Relaxed structures from a DFT study of Cu2P7 (C2/m)

They can include metastable forms and reference structures, such as a clean host or a free molecule. Learned potentials proposed many of the starting structures, and made any amorphous part.

A crystal (Cu2P7), relaxed in rev-vdW-DF2:
{"group": "C2/m", "cell": {"a": 12.672, "b": 7.276, "c": 14.647, "beta": 107.31}, "sites": [["Cu", "4i", 0.0348, 0, 0.3525], ["Cu", "4i", 0.1161, 0.5, 0.7944], ["Cu", "4i", 0.1561, 0, 0.9672], ["Cu", "4i", 0.2183, 0.5, 0.427], ["P", "4i", 0.0286, 0.5, 0.3542], ["P", "4i", 0.1041, 0, 0.7973], ["P", "4i", 0.1542, 0.5, 0.957], ["P", "4i", 0.2241, 0, 0.4074], ["P", "8j", 0.018, 0.2526, 0.5786], ["P", "8j", 0.0925, 0.2639, 0.0194], ["P", "8j", 0.1173, 0.3415, 0.1716], ["P", "8j", 0.2009, 0.2413, 0.6226], ["P", "8j", 0.2057, 0.2355, 0.7769]]}
